Relaxed point defects in LaTa7O19 (P-6c2)

Each is one defect in a periodic cell, named by the atoms that it adds and removes. Nearby atoms may have rearranged, and its site needn't be the most stable one. Unless it was free, the lattice is the bulk crystal's, which may come from another functional.

Zr in place of one Ta atom (La6O114Ta41Zr, charge +1), loosely relaxed in r2SCAN:
162
Lattice="9.3643 5.4065 0 0 10.813 0 0 0 20.0286" pbc="T T T"
Ta 6.273 3.678 0.03
O 8.675 7.488 0.968
O 2.535 7.517 1.139
O 4.77 9.231 1.137
O 2.194 10.331 1.135
O 8.374 10.302 1.139
O 1.582 3.853 1.151
O 5.311 5 1.195
O 5.621 12.994 1.15
O 7.847 14.733 1.199
O 3.095 5.483 2.646
O 0.093 10.755 2.62
O 6.183 10.858 2.641
O 1.576 1.885 3.024
O 0.758 5.807 3.025
Zr 8.676 7.3 2.97
O 0.655 8.385 3.011
O 7.109 8.713 3.007
O 3.942 3.288 3.08
Ta 1.957 3.845 3.134
O 5.022 7.143 3.071
Ta 2.13 7.264 3.086
Ta 5.188 9.095 3.088
Ta 8.183 10.644 3.122
Ta 2.146 10.78 3.078
O 3.904 11.463 3.085
O 7.688 12.64 3.069
Ta 5.462 12.719 3.139
Ta 4.965 5.219 3.194
Ta 8.281 14.602 3.206
O 6.293 3.785 3.343
O 3.149 8.997 3.286
O 0.033 3.663 3.582
O 7.402 5.893 4.005
O 8.321 6.632 4.93
O 1.69 10.571 4.936
O 2.176 4.061 5.012
O 2.442 6.973 4.956
O 5.196 9.467 4.959
O 7.857 10.673 4.997
O 5.579 12.493 5.025
O 4.756 5.169 5.07
O 8.413 14.587 5.088
O 9.311 8.89 6.438
O 3.085 8.98 6.589
O 6.247 14.412 6.719
Ta 1.922 10.595 6.846
O 1.448 1.733 6.88
Ta 1.916 3.73 6.872
Ta 5.157 5.296 6.949
O 0.813 5.694 6.896
Ta 2.309 7.137 6.859
O 4.586 7.221 6.922
O 7.009 8.622 6.916
Ta 5.051 9.207 6.851
Ta 8.2 10.53 6.863
O 3.852 11.192 6.897
Ta 5.243 12.635 6.913
O 3.764 3.013 6.978
Ta 8.454 7.171 6.98
O 0.824 8.463 7.002
Ta 8.274 14.322 6.975
O 6.9 6.038 7.058
O 7.925 12.481 7.055
O 6.194 10.832 7.331
O 9.281 16.127 7.324
O 3.132 5.341 7.386
O 1.555 3.759 8.845
O 8.681 7.465 8.848
O 4.709 9.227 8.838
O 8.349 10.214 8.841
O 2.098 10.265 8.833
O 5.226 4.871 8.895
O 2.518 7.471 8.854
O 5.596 12.897 8.868
O 7.855 14.577 8.912
La 3.106 5.383 10.015
Ta 3.111 8.986 9.986
La 6.229 10.794 9.999
La 9.357 16.174 10.026
Ta 9.356 9.01 10.053
Ta 6.222 14.39 10.052
O 0.587 2.075 11.133
O 0.975 4.884 11.134
O 3.724 7.492 11.144
O 1.506 9.218 11.144
O 4.116 10.272 11.142
O 4.611 3.803 11.166
O 7.224 4.874 11.155
O 7.729 9.222 11.156
O 6.835 12.889 11.162
O 3.109 5.397 12.648
O 9.354 16.208 12.649
O 6.233 10.809 12.665
Ta 0.855 1.797 13.143
O 2.328 3.147 13.082
Ta 7.35 5.245 13.145
O 5.464 5.867 13.078
O 1.545 7.199 13.07
Ta 3.991 7.206 13.123
O 7.789 7.195 13.088
O 5.468 8.529 13.077
Ta 1.123 9.13 13.127
Ta 7.35 9.129 13.139
Ta 4.22 10.666 13.119
O 2.339 11.285 13.058
O 8.599 11.29 13.081
O 4.644 12.61 13.09
O 8.586 13.952 13.082
Ta 4.235 3.727 13.152
Ta 1.115 5.247 13.151
Ta 7.119 12.606 13.158
O 9.353 9.01 13.349
O 3.12 9.009 13.365
O 6.236 14.408 13.372
O 0.65 1.577 15.012
O 4.164 4.07 15.025
O 1.452 5.191 15.009
O 7.697 5.19 15.017
O 3.765 6.978 15.008
O 1.045 9.477 15.005
O 7.285 9.489 15.009
O 4.567 10.606 15.004
O 6.899 12.397 15.034
O 0.016 3.628 16.649
O 6.268 3.636 16.667
O 3.142 9.038 16.662
Ta 0.928 1.841 16.898
O 2.382 3.173 16.942
Ta 4.281 3.771 16.909
Ta 1.123 5.289 16.892
Ta 7.382 5.291 16.898
O 5.483 5.898 16.944
O 1.574 7.231 16.933
Ta 4.007 7.235 16.877
O 5.479 8.581 16.933
Ta 1.147 9.169 16.88
Ta 7.38 9.159 16.886
Ta 4.271 10.688 16.878
O 2.388 11.315 16.936
Ta 7.137 12.657 16.92
O 7.784 7.231 16.957
O 8.622 11.329 16.951
O 4.699 12.643 16.973
O 8.616 13.986 16.959
O 0.031 0.031 17.365
O 3.135 5.433 17.375
O 6.267 10.844 17.375
O 0.672 2.134 18.854
O 4.66 3.889 18.904
O 1.018 4.92 18.865
O 7.275 4.918 18.877
O 3.765 7.518 18.876
O 1.548 9.241 18.874
O 7.765 9.293 18.857
O 4.15 10.31 18.878
O 6.882 12.968 18.902
Ta 0.002 3.639 19.976
La 3.141 5.429 20.003
Ta 3.164 9.024 19.997
La 0.046 10.799 19.987
La 6.249 10.882 20.022

Zr in place of one Ta atom (La6O114Ta41Zr, charge +3), loosely relaxed in r2SCAN:
162
Lattice="9.3643 5.4065 0 0 10.813 0 0 0 20.0286" pbc="T T T"
O 8.657 7.465 0.949
O 1.561 3.824 1.146
O 4.742 9.204 1.147
O 8.352 10.259 1.149
O 5.311 4.952 1.183
O 2.529 7.486 1.15
O 2.119 10.274 1.157
O 5.621 12.956 1.163
O 7.869 14.621 1.155
O 3.065 5.424 2.61
O 6.152 10.797 2.667
O 9.319 16.12 2.656
Zr 8.665 7.272 2.919
O 1.534 1.84 2.99
O 0.752 5.761 3.048
O 7.099 8.658 3.013
O 3.923 3.249 3.086
Ta 1.919 3.813 3.132
O 5.038 7.059 3.063
Ta 2.163 7.198 3.101
O 0.689 8.343 3.071
Ta 5.165 9.016 3.085
Ta 8.161 10.569 3.135
Ta 2.107 10.752 3.079
O 3.856 11.444 3.082
O 7.688 12.551 3.054
Ta 5.419 12.66 3.135
Ta 8.287 14.422 3.101
Ta 4.917 5.115 3.164
O 6.31 3.774 3.33
O 3.141 8.962 3.302
O 0.015 3.609 3.583
O 7.431 6.277 4.436
O 5.208 9.437 4.946
O 1.658 10.593 4.936
O 2.166 4.046 5.002
O 8.574 6.738 5.031
O 2.512 6.931 4.954
O 7.858 10.644 5.007
O 5.582 12.499 5.014
O 8.315 14.777 5.005
O 4.817 5.167 5.056
O 9.33 8.965 6.51
O 3.097 8.99 6.564
O 6.219 3.613 6.71
Ta 5.07 9.245 6.844
O 1.392 1.753 6.915
Ta 1.938 3.751 6.883
Ta 5.206 5.377 6.933
O 0.827 5.773 6.896
Ta 2.307 7.162 6.854
O 4.634 7.261 6.924
O 0.824 8.567 6.889
O 7.027 8.636 6.945
Ta 1.911 10.579 6.854
Ta 8.224 10.617 6.883
O 3.868 11.173 6.875
Ta 5.229 12.645 6.909
Ta 8.23 14.435 6.92
O 3.72 2.961 6.993
O 6.985 6.03 7.029
O 7.958 12.566 6.984
Ta 8.51 7.26 7.122
O 3.164 5.359 7.349
O 6.217 10.87 7.332
O 9.292 16.164 7.371
O 2.513 7.497 8.825
O 4.717 9.252 8.832
O 2.11 10.274 8.83
O 1.56 3.807 8.851
O 5.252 4.903 8.871
O 8.366 10.253 8.85
O 5.602 12.912 8.855
O 7.86 14.598 8.875
O 8.666 7.491 8.964
La 3.132 5.404 9.999
Ta 3.131 9.005 9.986
La 6.234 10.816 10.009
Ta 6.236 14.405 10.024
Ta 0.021 3.666 10.099
La 0.01 10.762 10.06
O 0.622 2.116 11.148
O 4.626 3.819 11.148
O 7.236 4.875 11.149
O 3.734 7.503 11.133
O 1.528 9.227 11.149
O 4.123 10.284 11.146
O 1 4.935 11.151
O 7.749 9.263 11.172
O 6.848 12.907 11.156
O 0 0.009 12.643
O 3.122 5.408 12.64
O 6.249 10.822 12.674
Ta 0.867 1.821 13.138
O 2.336 3.164 13.085
Ta 4.245 3.739 13.129
Ta 7.357 5.251 13.131
O 5.47 5.872 13.065
O 1.578 7.22 13.082
Ta 3.992 7.213 13.114
O 7.797 7.203 13.076
O 5.478 8.527 13.067
Ta 7.347 9.125 13.144
Ta 1.144 9.161 13.125
Ta 4.232 10.689 13.117
O 2.336 11.284 13.066
O 8.635 11.34 13.087
O 4.629 12.62 13.073
Ta 7.151 12.622 13.138
O 8.601 13.983 13.074
Ta 1.133 5.273 13.166
O 3.138 9.022 13.377
O 9.356 9.035 13.365
O 6.244 14.411 13.373
O 0.632 1.584 15.01
O 4.171 4.072 15.011
O 1.474 5.188 15.019
O 7.689 5.187 15.01
O 3.767 6.971 15.002
O 1.047 9.491 15.007
O 7.284 9.494 15.012
O 4.564 10.598 15.006
O 6.886 12.398 15.017
O 0.003 3.625 16.646
O 3.135 9.026 16.644
O 6.256 3.615 16.652
Ta 0.919 1.831 16.891
O 2.375 3.156 16.925
Ta 4.266 3.76 16.889
Ta 1.11 5.286 16.891
Ta 7.372 5.265 16.889
O 5.467 5.871 16.943
O 1.572 7.225 16.932
Ta 3.993 7.214 16.874
O 5.468 8.55 16.933
Ta 7.358 9.124 16.886
Ta 1.137 9.162 16.877
Ta 4.257 10.679 16.887
O 2.372 11.298 16.939
O 8.625 11.345 16.945
Ta 7.126 12.634 16.903
O 7.77 7.208 16.955
O 4.683 12.627 16.957
O 8.6 13.987 16.95
O 0.017 0.021 17.365
O 3.123 5.416 17.376
O 6.256 10.822 17.362
O 0.663 2.123 18.847
O 7.756 9.28 18.847
O 4.641 3.847 18.894
O 1.008 4.912 18.865
O 7.253 4.889 18.876
O 3.742 7.505 18.875
O 1.537 9.229 18.869
O 4.13 10.289 18.883
O 6.855 12.93 18.888
Ta 6.247 3.632 20.023
La 3.132 5.407 19.991
Ta 3.139 8.994 19.998
Ta 9.36 9.034 19.963
La 0.016 10.784 19.957
La 6.236 10.84 20.019

Zr in place of one Ta atom (La6O114Ta41Zr, atomic moments summing to 0.9 μB), loosely relaxed in r2SCAN:
162
Lattice="9.3643 5.4065 0 0 10.813 0 0 0 20.0286" pbc="T T T"
Ta 0.001 3.598 0.006
O 2.519 7.501 1.138
O 8.779 7.482 1.074
O 4.726 9.222 1.142
O 2.147 10.305 1.145
O 8.363 10.299 1.133
O 5.613 12.918 1.133
O 7.828 14.633 1.149
O 1.621 3.846 1.155
O 5.215 4.874 1.155
O 6.212 10.804 2.594
O 3.078 5.407 2.67
O 0.086 10.671 2.677
O 1.63 1.808 3.044
O 0.622 8.278 3.047
O 3.937 3.135 3.066
Ta 2.066 3.69 3.124
Ta 5.132 5.262 3.132
O 7.014 5.792 3.063
O 0.65 6.047 3.053
Ta 2.288 7.204 3.123
O 4.712 7.211 3.07
Zr 8.518 7.213 3.137
O 7.01 8.648 3.102
Ta 5.103 9.153 3.121
Ta 8.159 10.618 3.134
Ta 2.088 10.743 3.115
O 3.949 11.271 3.077
Ta 5.451 12.616 3.139
O 7.658 12.599 3.084
Ta 8.169 14.579 3.131
O 0.075 3.725 3.349
O 3.051 9.002 3.331
O 6.224 3.608 3.419
O 2.103 4.052 4.999
O 4.793 5.192 5.01
O 2.483 6.968 4.998
O 5.159 9.478 4.996
O 1.716 10.596 4.985
O 7.906 10.606 5.019
O 5.573 12.364 5.023
O 8.342 14.858 5.009
O 8.785 6.957 5.09
O 3.115 9.011 6.649
O 6.238 14.412 6.647
O 9.359 9.023 6.673
Ta 1.98 3.744 6.891
Ta 5.137 5.278 6.893
O 0.788 5.877 6.926
Ta 2.268 7.216 6.89
O 4.671 7.216 6.939
Ta 8.474 7.224 6.896
O 0.784 8.563 6.932
O 6.987 8.551 6.939
Ta 5.106 9.176 6.891
Ta 1.985 10.662 6.885
Ta 8.258 10.686 6.905
Ta 5.335 12.629 6.903
Ta 8.239 14.552 6.896
O 1.578 1.797 6.954
O 3.866 3.111 6.953
O 7 5.881 6.952
O 3.893 11.254 6.953
O 7.854 12.621 6.957
O 3.123 5.398 7.362
O 9.353 5.404 7.385
O 6.242 10.827 7.367
O 1.609 3.839 8.871
O 5.241 4.887 8.868
O 2.508 7.505 8.869
O 8.756 7.511 8.895
O 4.728 9.236 8.867
O 2.124 10.295 8.868
O 8.37 10.31 8.877
O 5.631 12.914 8.874
O 7.849 14.642 8.872
La 0 0.01 10.018
Ta 0 3.604 10.021
Ta 6.244 3.611 10.018
La 3.122 5.409 10.017
Ta 3.118 9.015 10.01
La 6.244 10.812 10.018
O 0.62 2.105 11.167
O 4.63 3.829 11.16
O 1.008 4.887 11.165
O 7.243 4.89 11.158
O 3.732 7.508 11.158
O 1.509 9.233 11.157
O 7.757 9.239 11.161
O 4.119 10.293 11.155
O 6.853 12.915 11.158
O 0.001 0.001 12.66
O 3.129 5.411 12.666
O 6.244 10.82 12.658
Ta 0.873 1.806 13.148
O 2.352 3.138 13.092
Ta 4.242 3.724 13.135
Ta 1.121 5.264 13.143
Ta 7.362 5.267 13.143
O 5.494 5.911 13.076
O 1.531 7.207 13.081
Ta 4.015 7.219 13.132
O 7.803 7.216 13.087
O 5.475 8.567 13.085
Ta 1.126 9.139 13.136
Ta 7.382 9.158 13.145
Ta 4.238 10.658 13.137
O 2.355 11.287 13.085
O 8.589 11.28 13.085
O 4.669 12.61 13.082
Ta 7.117 12.627 13.14
O 8.591 13.955 13.085
O 0.009 3.611 13.383
O 6.242 3.614 13.37
O 3.122 9.009 13.373
O 0.638 1.562 15.021
O 4.166 4.073 15.01
O 1.451 5.189 15.02
O 7.688 5.187 15.019
O 3.766 6.975 15.01
O 1.036 9.47 15.016
O 7.282 9.474 15.024
O 4.573 10.59 15.014
O 6.888 12.383 15.018
O 0.004 3.607 16.658
O 3.126 9.017 16.656
O 6.249 14.42 16.657
Ta 0.904 1.816 16.9
O 2.37 3.138 16.931
Ta 4.258 3.745 16.885
Ta 1.109 5.266 16.896
Ta 7.363 5.254 16.9
O 5.467 5.872 16.948
Ta 3.992 7.213 16.886
O 5.465 8.553 16.947
Ta 7.37 9.122 16.9
Ta 1.132 9.152 16.892
Ta 4.252 10.663 16.89
Ta 7.122 12.624 16.896
O 1.558 7.216 16.954
O 7.767 7.201 16.959
O 2.365 11.286 16.95
O 8.612 11.317 16.955
O 4.682 12.613 16.95
O 8.593 13.971 16.954
O 0.006 0.009 17.376
O 3.12 5.409 17.369
O 6.256 10.811 17.375
O 0.641 2.108 18.859
O 4.627 3.833 18.871
O 1.013 4.878 18.871
O 7.238 4.886 18.881
O 3.737 7.508 18.873
O 1.515 9.238 18.881
O 7.764 9.238 18.872
O 4.128 10.29 18.875
O 6.852 12.916 18.877
Ta 6.224 3.601 20.023
La 3.117 5.411 19.998
La 9.362 5.406 20.015
Ta 3.128 9.01 20.016
La 6.246 10.813 20.01

Zr in place of one Ta atom (La6O114Ta41Zr, charge +2, atomic moments summing to 0.9 μB), loosely relaxed in r2SCAN:
162
Lattice="9.3643 5.4065 0 0 10.813 0 0 0 20.0286" pbc="T T T"
O 8.648 7.463 0.934
O 1.558 3.82 1.145
O 5.315 4.958 1.19
O 2.539 7.484 1.154
O 4.74 9.21 1.153
O 2.108 10.271 1.167
O 8.354 10.258 1.152
O 5.618 12.956 1.169
O 7.871 14.622 1.164
O 3.06 5.419 2.605
O 6.146 10.797 2.674
O 9.3 16.127 2.681
Zr 8.663 7.277 2.892
O 1.526 1.841 2.984
O 7.092 8.651 3.006
O 3.92 3.25 3.088
Ta 1.911 3.817 3.132
O 0.754 5.758 3.057
O 5.009 7.058 3.071
Ta 2.175 7.197 3.105
O 0.693 8.335 3.056
Ta 5.16 9.012 3.089
Ta 8.156 10.564 3.135
Ta 2.102 10.752 3.088
O 3.85 11.449 3.09
O 7.685 12.543 3.063
Ta 5.419 12.659 3.141
Ta 8.292 14.41 3.119
Ta 4.912 5.104 3.164
O 6.308 3.772 3.331
O 3.138 8.967 3.309
O 0.01 3.606 3.575
O 7.371 6.317 4.431
O 5.216 9.436 4.949
O 1.656 10.599 4.941
O 2.162 4.032 5.002
O 8.493 6.794 5.015
O 2.509 6.925 4.958
O 7.86 10.633 5.008
O 5.574 12.495 5.018
O 8.317 14.767 5.004
O 4.817 5.166 5.056
O 9.324 8.955 6.51
O 3.102 8.987 6.564
O 6.22 3.606 6.714
Ta 5.072 9.243 6.846
O 1.382 1.754 6.927
Ta 1.929 3.756 6.886
Ta 5.209 5.369 6.935
O 0.832 5.759 6.896
Ta 2.313 7.165 6.86
O 4.633 7.257 6.925
O 0.833 8.563 6.904
Ta 1.91 10.572 6.853
Ta 8.222 10.61 6.886
O 3.863 11.173 6.877
Ta 5.222 12.65 6.917
Ta 8.239 14.425 6.904
O 3.714 2.961 6.993
O 6.982 6.032 7.028
O 7.025 8.636 6.954
O 7.971 12.557 6.979
Ta 8.512 7.258 7.143
O 3.164 5.357 7.349
O 6.216 10.873 7.331
O 9.287 16.165 7.357
O 2.521 7.491 8.829
O 4.72 9.25 8.833
O 2.109 10.27 8.832
O 1.557 3.802 8.853
O 5.252 4.902 8.871
O 8.369 10.25 8.85
O 5.594 12.908 8.86
O 7.859 14.597 8.868
O 8.648 7.486 8.979
La 3.136 5.403 10.001
Ta 3.135 9.003 9.991
La 6.234 10.813 10.012
Ta 6.244 14.405 10.027
Ta 0.022 3.665 10.111
La 0.012 10.753 10.062
O 0.628 2.111 11.142
O 4.629 3.821 11.143
O 1.001 4.942 11.147
O 7.242 4.876 11.144
O 3.74 7.5 11.129
O 1.526 9.22 11.145
O 4.123 10.286 11.142
O 6.855 12.905 11.149
O 7.747 9.265 11.17
O 0.004 0.004 12.64
O 3.128 5.41 12.639
O 6.246 10.825 12.671
Ta 0.861 1.818 13.144
O 2.332 3.171 13.081
Ta 4.25 3.738 13.131
Ta 7.361 5.25 13.137
O 5.48 5.874 13.064
O 1.576 7.215 13.085
Ta 4.002 7.215 13.117
O 7.813 7.206 13.077
O 5.487 8.525 13.066
Ta 1.149 9.153 13.131
Ta 4.23 10.691 13.124
O 2.338 11.287 13.065
O 8.631 11.322 13.087
O 4.625 12.623 13.067
Ta 7.155 12.62 13.143
O 8.606 13.974 13.071
Ta 1.141 5.264 13.171
Ta 7.354 9.135 13.15
O 3.142 9.021 13.363
O 9.361 9.033 13.358
O 6.249 14.41 13.359
O 0.643 1.582 15.015
O 4.169 4.069 15.012
O 1.476 5.19 15.023
O 7.693 5.191 15.012
O 3.776 6.973 15.001
O 1.046 9.491 15.006
O 7.282 9.491 15.017
O 4.568 10.607 15.006
O 6.898 12.396 15.018
O 0.003 3.622 16.663
O 6.261 3.617 16.663
O 3.134 9.03 16.659
Ta 0.936 1.836 16.889
O 2.383 3.156 16.935
Ta 4.277 3.77 16.886
Ta 1.105 5.288 16.89
Ta 7.373 5.265 16.887
O 5.459 5.861 16.947
O 1.582 7.229 16.932
Ta 3.982 7.217 16.87
O 5.459 8.557 16.939
Ta 7.357 9.119 16.885
Ta 1.138 9.167 16.873
Ta 4.266 10.675 16.879
O 2.381 11.3 16.945
O 8.629 11.351 16.948
Ta 7.122 12.634 16.899
O 7.75 7.208 16.96
O 4.697 12.631 16.963
O 8.601 13.99 16.957
O 0.02 0.028 17.366
O 3.12 5.417 17.382
O 6.26 10.822 17.371
O 0.669 2.125 18.852
O 4.645 3.849 18.905
O 1.007 4.924 18.872
O 7.254 4.893 18.883
O 3.743 7.505 18.883
O 1.535 9.228 18.875
O 7.751 9.283 18.852
O 4.13 10.293 18.893
O 6.861 12.93 18.898
La 0.016 10.779 19.946
Ta 6.253 3.631 20.024
La 3.135 5.407 19.988
Ta 3.139 8.996 19.997
Ta 9.362 9.04 19.95
La 6.234 10.839 20.02
